Relaxed structures from a DFT study of these cases:
- a 2-atom Mo cluster on chlorinated monoclinic HfO2(-111), with 2.3 terminal Cl and 6.9 bridging Cl per nm²
- a single Mo adatom on chlorinated monoclinic HfO2(-111), with 2.3 terminal Cl and 6.9 bridging Cl per nm²
- a 3-atom Mo cluster on chlorinated monoclinic HfO2(-111), with 2.3 terminal Cl and 6.9 bridging Cl per nm²

They can include metastable forms and reference structures, such as a clean host or a free molecule. Learned potentials proposed many of the starting structures, and made any amorphous part.

A slab (Cl24Hf36Mo2O60), relaxed in PBEsol with the first 42 atoms held:
122
Lattice="11.8704 0 0 -4.9449 11.0328 0 0 0 29.8" pbc="T T F"
Cl 4.512 2.11 2
Cl -1.093 5.788 2
Cl 5.172 9.465 2
Cl -0.351 2.509 2.469
Cl 5.914 6.186 2.469
Cl 0.309 9.864 2.469
Cl 7.945 3.608 2.684
Cl 2.34 7.286 2.684
Cl -3.266 10.963 2.684
Cl 7.888 0.628 2.99
Cl 2.283 4.305 2.99
Cl -3.322 7.983 2.99
O 10.39 0.468 4.191
Hf 9.594 2.335 4.177
O 4.785 4.146 4.191
Hf 3.989 6.013 4.177
O -0.82 7.824 4.191
Hf -1.616 9.69 4.177
Hf 3.752 2.41 4.281
Hf -1.853 6.087 4.281
Hf 4.412 9.765 4.281
O 4.139 0.48 4.472
O -1.466 4.158 4.472
O 4.8 7.835 4.472
Hf 6.124 0.074 4.666
Hf 0.519 3.752 4.666
Hf 6.784 7.429 4.666
O 1.78 2.051 4.76
O 8.045 5.728 4.76
O 2.44 9.406 4.76
Hf 0.452 0.42 4.874
Hf 6.717 4.098 4.874
Hf 1.112 7.776 4.874
O 5.896 2.092 5.122
O 0.29 5.77 5.122
O 6.556 9.447 5.122
O -0.585 2.196 5.509
O 5.681 5.874 5.509
O 0.076 9.551 5.509
O 8.383 2.891 5.671
O 2.778 6.569 5.671
O -2.828 10.246 5.671
O 4.402 10.299 6.345
O 3.753 2.915 6.394
O -1.816 6.575 6.382
O 6.58 0.21 6.746
O 7.274 7.509 6.716
O 1.023 3.867 6.77
O 0.219 0.293 6.983
O 6.492 3.96 6.977
O 0.886 7.642 6.978
Hf 6.111 9.351 7.229
Hf 5.406 2.035 7.277
Hf -0.15 5.701 7.272
O 4.859 7.76 7.444
O 4.179 0.395 7.532
O -1.399 4.073 7.467
Hf -0.274 2.303 7.633
Hf 6.009 5.965 7.628
Hf 0.362 9.664 7.645
Hf 8.528 3.499 7.679
Hf 2.922 7.177 7.653
Hf -2.714 10.783 7.729
O 4.059 5.384 7.81
Hf 8.363 0.096 7.895
O 9.664 1.696 7.883
Hf -2.825 7.412 7.938
O -1.535 9.014 7.863
Hf 2.832 3.766 7.994
O 1.762 1.8 8.308
O 8.068 5.47 8.269
O 2.376 9.207 8.274
O -4 9.24 8.398
O 7.229 1.957 8.512
O 1.668 5.632 8.517
O 5.07 10.202 8.763
O 4.51 2.864 8.886
O -1.071 6.495 8.897
O 6.161 6.481 9.607
O -0.192 2.829 9.688
O 0.431 10.122 9.738
O 8.901 3.588 9.849
O 3.291 7.389 9.763
O -2.442 10.791 9.882
O 7.957 0.019 10.045
O -3.158 7.36 9.987
O 2.379 3.692 10.125
O 0.166 0.12 10.394
Hf 1.544 1.656 10.383
Hf 2.168 9.067 10.442
Hf 7.742 5.422 10.496
O 0.869 7.423 10.55
Hf 7.731 2.027 10.557
O 6.494 3.733 10.62
Hf 2.206 5.734 10.576
Hf -3.855 9.272 10.649
Hf 5.164 10.591 10.678
O 4.174 5.341 10.76
Hf -1.144 7.065 10.864
Hf 4.488 3.39 10.977
O 3.433 1.602 11.127
Hf 4.951 7.325 11.06
O 9.628 1.518 11.2
Hf -1.372 3.356 11.214
Hf -0.785 10.755 11.257
O -2.16 5.364 11.359
O -1.707 8.941 11.373
O 4.026 9.127 11.419
Cl 0.447 4.967 12.129
Cl 6 1.458 12.227
Cl 0.384 2.042 12.629
Cl 1.126 9.566 12.632
Cl 6.355 5.979 12.713
Cl 2.993 6.872 12.77
Cl 6.854 9.576 12.94
Cl 8.606 3.348 13.027
Mo 8.739 6.287 13.084
Mo -2.861 8.482 13.161
Cl 3.839 3.672 13.271
Cl -1.72 10.891 13.586
Cl -0.872 7.169 13.661
Cl 8.083 7.398 15.141

A slab (Cl24Hf36Mo2O60), relaxed in rev-vdW-DF2 with the first 42 atoms held:
122
Lattice="11.8704 0 0 -4.9449 11.0328 0 0 0 29.8" pbc="T T F"
Cl 4.512 2.11 2
Cl -1.093 5.788 2
Cl 5.172 9.465 2
Cl -0.351 2.509 2.469
Cl 5.914 6.186 2.469
Cl 0.309 9.864 2.469
Cl 7.945 3.608 2.684
Cl 2.34 7.286 2.684
Cl -3.266 10.963 2.684
Cl 7.888 0.628 2.99
Cl 2.283 4.305 2.99
Cl -3.322 7.983 2.99
O 10.39 0.468 4.191
Hf 9.594 2.335 4.177
O 4.785 4.146 4.191
Hf 3.989 6.013 4.177
O -0.82 7.824 4.191
Hf -1.616 9.69 4.177
Hf 3.752 2.41 4.281
Hf -1.853 6.087 4.281
Hf 4.412 9.765 4.281
O 4.139 0.48 4.472
O -1.466 4.158 4.472
O 4.8 7.835 4.472
Hf 6.124 0.074 4.666
Hf 0.519 3.752 4.666
Hf 6.784 7.429 4.666
O 1.78 2.051 4.76
O 8.045 5.728 4.76
O 2.44 9.406 4.76
Hf 0.452 0.42 4.874
Hf 6.717 4.098 4.874
Hf 1.112 7.776 4.874
O 5.896 2.092 5.122
O 0.29 5.77 5.122
O 6.556 9.447 5.122
O -0.585 2.196 5.509
O 5.681 5.874 5.509
O 0.076 9.551 5.509
O 8.383 2.891 5.671
O 2.778 6.569 5.671
O -2.828 10.246 5.671
O 3.749 2.924 6.413
O -1.818 6.584 6.399
O 4.402 10.31 6.357
O 7.281 7.511 6.727
O 6.585 0.213 6.759
O 1.028 3.869 6.788
O 0.216 0.294 7.002
O 6.49 3.962 6.994
O 0.881 7.641 6.996
Hf 6.114 9.357 7.246
Hf 5.404 2.042 7.301
Hf -0.149 5.706 7.297
O 4.172 0.397 7.545
O -1.402 4.074 7.479
O 4.855 7.764 7.45
Hf -0.272 2.304 7.66
Hf 8.528 3.499 7.7
Hf 6.007 5.968 7.651
Hf 2.92 7.177 7.676
Hf 0.361 9.665 7.665
O 4.059 5.383 7.838
Hf -2.718 10.781 7.76
Hf 8.363 0.088 7.918
O 9.666 1.693 7.92
O -1.535 9.01 7.894
Hf 2.829 3.762 8.027
Hf -2.829 7.409 7.966
O 1.764 1.798 8.345
O 8.069 5.47 8.301
O 2.374 9.206 8.299
O -4.013 9.237 8.438
O 7.223 1.959 8.546
O 1.662 5.632 8.559
O 5.07 10.181 8.806
O 4.516 2.863 8.93
O -1.072 6.482 8.939
O 6.157 6.494 9.639
O -0.197 2.833 9.734
O 3.298 7.399 9.803
O 0.426 10.134 9.778
O 8.904 3.591 9.899
O -2.437 10.782 9.926
O -3.154 7.369 10.036
O 7.952 0.017 10.08
O 2.374 3.691 10.179
O 0.162 0.116 10.441
Hf 1.546 1.655 10.436
Hf 7.74 5.433 10.546
Hf 2.164 9.075 10.489
Hf 7.722 2.023 10.593
Hf 2.202 5.736 10.631
O 0.863 7.428 10.593
O 6.499 3.74 10.684
Hf -3.864 9.263 10.72
Hf 5.158 10.593 10.734
O 4.175 5.343 10.807
Hf -1.146 7.066 10.916
Hf 4.487 3.393 11.047
Hf 4.957 7.339 11.123
O 3.444 1.599 11.179
O 9.611 1.519 11.271
Hf -1.369 3.357 11.288
Hf -0.778 10.751 11.325
O -2.162 5.366 11.422
O -1.707 8.939 11.46
O 4.014 9.136 11.489
Cl 0.456 4.97 12.215
Cl 6.036 1.47 12.323
Cl 0.408 2.024 12.701
Cl 1.139 9.561 12.703
Cl 6.319 5.961 12.795
Cl 2.992 6.869 12.85
Cl 6.797 9.605 13.038
Cl 8.709 3.36 13.2
Mo 8.72 6.283 13.171
Cl 3.815 3.659 13.349
Mo -2.889 8.485 13.261
Cl -1.727 10.928 13.667
Cl -0.872 7.175 13.774
Cl 8.028 7.387 15.251

A slab (Cl24Hf36Mo3O60), relaxed in r2SCAN+rVV10 with the first 42 atoms held:
123
Lattice="11.8704 0 0 -4.9449 11.0328 0 0 0 29.8" pbc="T T F"
Cl 4.512 2.11 2
Cl -1.093 5.788 2
Cl 5.172 9.465 2
Cl -0.351 2.509 2.469
Cl 5.914 6.186 2.469
Cl 0.309 9.864 2.469
Cl 7.945 3.608 2.684
Cl 2.34 7.286 2.684
Cl -3.266 10.963 2.684
Cl 7.888 0.628 2.99
Cl 2.283 4.305 2.99
Cl -3.322 7.983 2.99
O 10.39 0.468 4.191
Hf 9.594 2.335 4.177
O 4.785 4.146 4.191
Hf 3.989 6.013 4.177
O -0.82 7.824 4.191
Hf -1.616 9.69 4.177
Hf 3.752 2.41 4.281
Hf -1.853 6.087 4.281
Hf 4.412 9.765 4.281
O 4.139 0.48 4.472
O -1.466 4.158 4.472
O 4.8 7.835 4.472
Hf 6.124 0.074 4.666
Hf 0.519 3.752 4.666
Hf 6.784 7.429 4.666
O 1.78 2.051 4.76
O 8.045 5.728 4.76
O 2.44 9.406 4.76
Hf 0.452 0.42 4.874
Hf 6.717 4.098 4.874
Hf 1.112 7.776 4.874
O 5.896 2.092 5.122
O 0.29 5.77 5.122
O 6.556 9.447 5.122
O -0.585 2.196 5.509
O 5.681 5.874 5.509
O 0.076 9.551 5.509
O 8.383 2.891 5.671
O 2.778 6.569 5.671
O -2.828 10.246 5.671
O 3.764 2.935 6.381
O -1.83 6.606 6.387
O 4.415 10.278 6.397
O 6.622 0.184 6.75
O 1.03 3.875 6.749
O 7.276 7.562 6.739
O 0.228 0.28 6.99
O 6.479 3.969 6.986
O 0.896 7.646 6.986
Hf 5.442 2.035 7.284
Hf -0.154 5.697 7.265
Hf 6.092 9.395 7.276
O 4.196 0.399 7.449
O -1.393 4.091 7.445
O 4.85 7.767 7.454
Hf -0.279 2.311 7.649
Hf 5.996 5.989 7.628
Hf 0.381 9.668 7.627
Hf 8.527 3.502 7.669
Hf 2.926 7.159 7.667
Hf -2.676 10.82 7.664
O 9.669 1.684 7.827
O 4.063 5.374 7.848
O -1.537 9.033 7.854
Hf 8.409 0.092 7.983
Hf 2.821 3.737 7.969
Hf -2.819 7.405 7.959
O 8.035 5.524 8.235
O 1.795 1.796 8.268
O 2.407 9.181 8.309
O 7.233 1.918 8.49
O 1.632 5.604 8.53
O -3.982 9.263 8.519
O 4.456 2.815 8.879
O -1.096 6.524 8.884
O 5.156 10.199 8.905
O -0.114 2.756 9.638
O 6.134 6.606 9.648
O 8.869 3.593 9.686
O 0.512 10.236 9.676
O 3.249 7.296 9.774
O -2.36 10.904 9.771
O 7.976 0.025 10.146
O -3.212 7.359 10.12
O 2.351 3.681 10.156
Hf 1.525 1.665 10.369
O 6.39 3.737 10.394
Hf 7.764 5.311 10.445
Hf 2.214 9.069 10.415
O 0.876 7.414 10.543
O 0.205 0.018 10.564
Hf 7.734 2.136 10.573
Hf 2.136 5.708 10.581
Hf -3.475 9.358 10.57
O 4.102 5.309 10.816
Hf -1.108 7.034 10.857
O -1.496 8.952 10.944
Hf 5.145 10.736 10.937
O 9.665 1.61 10.979
Hf 4.468 3.361 10.972
O 3.463 1.609 11.131
O -2.136 5.323 11.138
Hf 4.902 7.133 11.135
O 4.104 9.022 11.221
Hf -0.696 10.802 11.185
Hf -1.365 3.431 11.3
Cl 6.046 1.572 12.326
Cl 6.68 8.7 12.266
Cl 0.434 5.187 12.386
Cl 1.015 9.57 12.644
Cl 0.496 2.104 12.667
Cl 6.43 5.67 12.688
Cl 3.006 6.936 12.849
Cl -2.577 10.549 12.896
Mo 8.802 4.759 12.989
Cl 3.677 3.651 13.276
Cl -2.069 7.138 13.396
Cl 4.741 11.031 13.489
Mo 10.181 2.617 13.875
Mo -1.001 4.558 14.418
Cl 8.6 3.901 15.383

A slab (Cl24Hf36Mo3O60), relaxed in r2SCAN+rVV10 with the first 42 atoms held:
123
Lattice="11.8704 0 0 -4.9449 11.0328 0 0 0 29.8" pbc="T T F"
Cl 4.512 2.11 2
Cl -1.093 5.788 2
Cl 5.172 9.465 2
Cl -0.351 2.509 2.469
Cl 5.914 6.186 2.469
Cl 0.309 9.864 2.469
Cl 7.945 3.608 2.684
Cl 2.34 7.286 2.684
Cl -3.266 10.963 2.684
Cl 7.888 0.628 2.99
Cl 2.283 4.305 2.99
Cl -3.322 7.983 2.99
O 10.39 0.468 4.191
Hf 9.594 2.335 4.177
O 4.785 4.146 4.191
Hf 3.989 6.013 4.177
O -0.82 7.824 4.191
Hf -1.616 9.69 4.177
Hf 3.752 2.41 4.281
Hf -1.853 6.087 4.281
Hf 4.412 9.765 4.281
O 4.139 0.48 4.472
O -1.466 4.158 4.472
O 4.8 7.835 4.472
Hf 6.124 0.074 4.666
Hf 0.519 3.752 4.666
Hf 6.784 7.429 4.666
O 1.78 2.051 4.76
O 8.045 5.728 4.76
O 2.44 9.406 4.76
Hf 0.452 0.42 4.874
Hf 6.717 4.098 4.874
Hf 1.112 7.776 4.874
O 5.896 2.092 5.122
O 0.29 5.77 5.122
O 6.556 9.447 5.122
O -0.585 2.196 5.509
O 5.681 5.874 5.509
O 0.076 9.551 5.509
O 8.383 2.891 5.671
O 2.778 6.569 5.671
O -2.828 10.246 5.671
O 3.76 2.933 6.399
O -1.845 6.591 6.402
O 4.425 10.282 6.354
O 6.612 0.199 6.736
O 7.293 7.529 6.744
O 1.017 3.886 6.758
O 0.218 0.294 6.986
O 6.495 3.965 6.985
O 0.89 7.638 6.986
Hf 6.136 9.358 7.243
Hf 5.429 2.029 7.274
Hf -0.166 5.721 7.278
O 4.866 7.758 7.439
O 4.2 0.41 7.465
O -1.405 4.079 7.468
Hf -0.277 2.314 7.64
Hf 5.996 5.979 7.641
Hf 8.533 3.477 7.669
Hf 2.933 7.161 7.666
Hf 0.367 9.663 7.65
Hf -2.697 10.838 7.684
O -1.544 9.04 7.811
Hf 8.381 0.068 7.9
O 9.67 1.677 7.87
O 4.065 5.365 7.85
Hf 2.795 3.755 7.982
Hf -2.799 7.444 8.002
O 1.741 1.853 8.291
O 8.052 5.467 8.302
O 2.431 9.17 8.27
O 7.227 1.934 8.501
O 1.649 5.622 8.539
O -3.966 9.275 8.47
O 5.101 10.17 8.794
O 4.485 2.821 8.909
O -1.094 6.53 8.894
O 6.131 6.494 9.63
O -0.174 2.867 9.704
O 0.533 10.134 9.66
O -2.368 10.977 9.722
O 8.901 3.535 9.789
O 3.297 7.335 9.789
O 7.995 0.011 10.055
O 2.396 3.716 10.147
O -3.263 7.345 10.134
O 0.169 0.114 10.359
Hf 1.52 1.66 10.428
Hf 7.825 5.369 10.406
Hf 2.157 9.057 10.4
O 6.497 3.75 10.531
Hf 7.752 2.01 10.56
Hf 2.199 5.731 10.606
O 0.892 7.402 10.57
Hf -3.594 9.432 10.636
Hf 5.167 10.612 10.722
O -1.561 8.942 10.805
Hf 4.519 3.391 10.904
O 4.182 5.331 10.892
Hf -1.113 7.056 10.909
O 9.679 1.511 11.135
Hf 4.976 7.269 11.146
Hf -1.378 3.411 11.216
O -2.136 5.31 11.187
Hf -0.821 10.842 11.177
O 3.378 1.703 11.318
O 4.013 9.101 11.368
Cl 6.014 1.432 12.185
Cl 0.413 5.076 12.264
Cl 6.695 6.115 12.595
Cl 6.632 9.321 12.602
Cl 0.315 2.051 12.723
Cl 0.985 9.48 12.734
Cl 8.523 3.306 12.875
Cl 3.044 6.879 12.864
Cl 3.844 3.597 13.39
Cl -1.793 7.385 13.396
Mo 2.868 1.287 13.673
Mo -1.311 9.866 13.663
Cl -3.333 10.566 14.965
Mo 3.917 0.466 15.358
Cl 6.043 1.294 15.693

A slab (Cl24Hf36Mo3O60, net moment 2 μB), relaxed in PBEsol with the first 42 atoms held:
123
Lattice="11.8704 0 0 -4.9449 11.0328 0 0 0 29.8" pbc="T T F"
Cl 4.512 2.11 2
Cl -1.093 5.788 2
Cl 5.172 9.465 2
Cl -0.351 2.509 2.469
Cl 5.914 6.186 2.469
Cl 0.309 9.864 2.469
Cl 7.945 3.608 2.684
Cl 2.34 7.286 2.684
Cl -3.266 10.963 2.684
Cl 7.888 0.628 2.99
Cl 2.283 4.305 2.99
Cl -3.322 7.983 2.99
O 10.39 0.468 4.191
Hf 9.594 2.335 4.177
O 4.785 4.146 4.191
Hf 3.989 6.013 4.177
O -0.82 7.824 4.191
Hf -1.616 9.69 4.177
Hf 3.752 2.41 4.281
Hf -1.853 6.087 4.281
Hf 4.412 9.765 4.281
O 4.139 0.48 4.472
O -1.466 4.158 4.472
O 4.8 7.835 4.472
Hf 6.124 0.074 4.666
Hf 0.519 3.752 4.666
Hf 6.784 7.429 4.666
O 1.78 2.051 4.76
O 8.045 5.728 4.76
O 2.44 9.406 4.76
Hf 0.452 0.42 4.874
Hf 6.717 4.098 4.874
Hf 1.112 7.776 4.874
O 5.896 2.092 5.122
O 0.29 5.77 5.122
O 6.556 9.447 5.122
O -0.585 2.196 5.509
O 5.681 5.874 5.509
O 0.076 9.551 5.509
O 8.383 2.891 5.671
O 2.778 6.569 5.671
O -2.828 10.246 5.671
O 3.761 2.932 6.401
O -1.843 6.588 6.408
O 4.42 10.282 6.353
O 6.608 0.197 6.738
O 7.29 7.527 6.741
O 1.014 3.884 6.762
O 0.215 0.291 6.983
O 6.5 3.971 6.982
O 0.889 7.635 6.982
Hf 6.126 9.353 7.234
Hf 5.421 2.029 7.27
Hf -0.172 5.717 7.285
O 4.863 7.752 7.441
O 4.201 0.406 7.469
O -1.407 4.077 7.47
Hf -0.27 2.311 7.641
Hf 5.997 5.982 7.644
Hf 0.373 9.656 7.64
Hf 8.529 3.474 7.666
Hf 2.927 7.152 7.665
Hf -2.701 10.837 7.678
O -1.543 9.034 7.825
Hf 8.377 0.073 7.903
O 9.668 1.677 7.868
O 4.065 5.367 7.853
Hf 2.794 3.754 7.992
Hf -2.799 7.442 8.002
O 1.755 1.841 8.283
O 8.05 5.474 8.308
O 2.428 9.162 8.27
O 7.227 1.938 8.499
O 1.649 5.623 8.539
O -3.979 9.265 8.465
O 5.079 10.155 8.786
O 4.498 2.843 8.907
O -1.089 6.54 8.914
O 6.136 6.509 9.641
O -0.176 2.866 9.688
O 0.513 10.079 9.653
O -2.346 10.909 9.703
O 8.907 3.553 9.786
O 3.292 7.324 9.792
O 7.977 0.009 10.061
O 2.401 3.715 10.141
O -3.227 7.372 10.136
O 0.138 0.115 10.289
Hf 1.503 1.636 10.43
Hf 7.825 5.374 10.408
Hf 2.161 9.034 10.402
O 6.502 3.772 10.533
Hf 7.749 2.021 10.56
Hf 2.197 5.72 10.613
O 0.874 7.392 10.601
Hf -3.608 9.47 10.613
Hf 5.151 10.614 10.705
Hf 4.52 3.391 10.904
O 4.185 5.334 10.927
Hf -1.132 7.052 10.954
O 9.672 1.512 11.127
O -1.649 8.953 11.134
O 3.417 1.676 11.202
Hf -1.379 3.405 11.198
O -2.146 5.319 11.224
Hf 4.969 7.258 11.161
Hf -0.782 10.802 11.179
O 4.017 9.091 11.366
Cl 5.985 1.473 12.16
Cl 0.423 5.007 12.23
Cl 6.722 6.151 12.594
Cl 6.629 9.342 12.574
Cl 0.276 1.99 12.703
Cl 1.04 9.529 12.711
Cl 8.498 3.297 12.837
Cl 3.019 6.878 12.852
Mo 2.659 1.033 13.123
Cl 3.589 3.452 13.357
Cl -1.474 7.239 13.543
Mo -1.219 9.785 13.736
Cl -3.223 10.6 14.898
Mo 4.004 0.441 15.073
Cl 6.141 1.181 15.423

A slab (Cl24Hf36Mo3O60), relaxed in rev-vdW-DF2 with the first 42 atoms held:
123
Lattice="11.8704 0 0 -4.9449 11.0328 0 0 0 29.8" pbc="T T F"
Cl 4.512 2.11 2
Cl -1.093 5.788 2
Cl 5.172 9.465 2
Cl -0.351 2.509 2.469
Cl 5.914 6.186 2.469
Cl 0.309 9.864 2.469
Cl 7.945 3.608 2.684
Cl 2.34 7.286 2.684
Cl -3.266 10.963 2.684
Cl 7.888 0.628 2.99
Cl 2.283 4.305 2.99
Cl -3.322 7.983 2.99
O 10.39 0.468 4.191
Hf 9.594 2.335 4.177
O 4.785 4.146 4.191
Hf 3.989 6.013 4.177
O -0.82 7.824 4.191
Hf -1.616 9.69 4.177
Hf 3.752 2.41 4.281
Hf -1.853 6.087 4.281
Hf 4.412 9.765 4.281
O 4.139 0.48 4.472
O -1.466 4.158 4.472
O 4.8 7.835 4.472
Hf 6.124 0.074 4.666
Hf 0.519 3.752 4.666
Hf 6.784 7.429 4.666
O 1.78 2.051 4.76
O 8.045 5.728 4.76
O 2.44 9.406 4.76
Hf 0.452 0.42 4.874
Hf 6.717 4.098 4.874
Hf 1.112 7.776 4.874
O 5.896 2.092 5.122
O 0.29 5.77 5.122
O 6.556 9.447 5.122
O -0.585 2.196 5.509
O 5.681 5.874 5.509
O 0.076 9.551 5.509
O 8.383 2.891 5.671
O 2.778 6.569 5.671
O -2.828 10.246 5.671
O 3.758 2.933 6.419
O -1.844 6.597 6.421
O 4.416 10.287 6.365
O 6.602 0.2 6.753
O 1.024 3.888 6.774
O 7.296 7.526 6.758
O 0.219 0.295 7.001
O 6.489 3.958 7
O 0.887 7.639 6.999
Hf 5.426 2.026 7.294
Hf -0.17 5.725 7.3
Hf 6.126 9.356 7.269
O 4.187 0.406 7.503
O -1.409 4.08 7.475
O 4.859 7.755 7.455
Hf -0.278 2.318 7.652
Hf 8.525 3.468 7.685
Hf 6.004 5.975 7.659
Hf 2.926 7.154 7.685
Hf 0.368 9.661 7.671
Hf -2.708 10.814 7.719
O -1.545 9.032 7.849
Hf 8.38 0.073 7.927
O 9.671 1.679 7.882
O 4.064 5.36 7.861
Hf 2.798 3.763 8.007
Hf -2.813 7.438 8.035
O 1.742 1.847 8.318
O 8.064 5.453 8.318
O 2.421 9.167 8.303
O 7.223 1.931 8.539
O -3.98 9.269 8.505
O 1.65 5.624 8.577
O 5.095 10.189 8.813
O -1.087 6.523 8.941
O 4.482 2.804 8.955
O 6.127 6.443 9.647
O -0.183 2.874 9.733
O 0.5 10.108 9.711
O 8.91 3.533 9.828
O 3.317 7.337 9.826
O -2.397 10.958 9.808
O 3.041 11.029 10.093
O 2.386 3.712 10.195
O -3.265 7.329 10.16
O 0.178 0.138 10.448
Hf 1.519 1.686 10.428
Hf 7.811 5.354 10.44
Hf 2.164 9.047 10.44
Hf 7.775 1.989 10.618
O 6.498 3.721 10.619
O 0.892 7.401 10.63
Hf 2.218 5.736 10.668
Hf -3.723 9.385 10.724
Hf 5.175 10.544 10.77
O 4.2 5.306 10.947
Hf 4.515 3.368 10.958
Hf -1.127 7.042 10.959
O -1.616 8.929 10.962
O 9.694 1.498 11.202
Hf 5.02 7.315 11.184
Hf -0.831 10.822 11.224
Hf -1.379 3.398 11.278
O -2.158 5.304 11.277
O 3.33 1.681 11.417
O 3.97 9.094 11.476
Cl 6.023 1.361 12.23
Cl 0.404 5.097 12.334
Cl 6.747 6.191 12.638
Cl 0.404 2.074 12.763
Cl 0.974 9.437 12.838
Cl 6.653 9.48 12.812
Cl 3.059 6.834 12.933
Cl 8.517 3.277 12.954
Cl 4.033 3.549 13.524
Cl -1.81 7.399 13.524
Mo -1.293 9.862 13.714
Mo 3.051 1.292 13.932
Cl -3.251 10.572 15.089
Mo 4.03 0.387 15.589
Cl 6.189 1.107 15.926
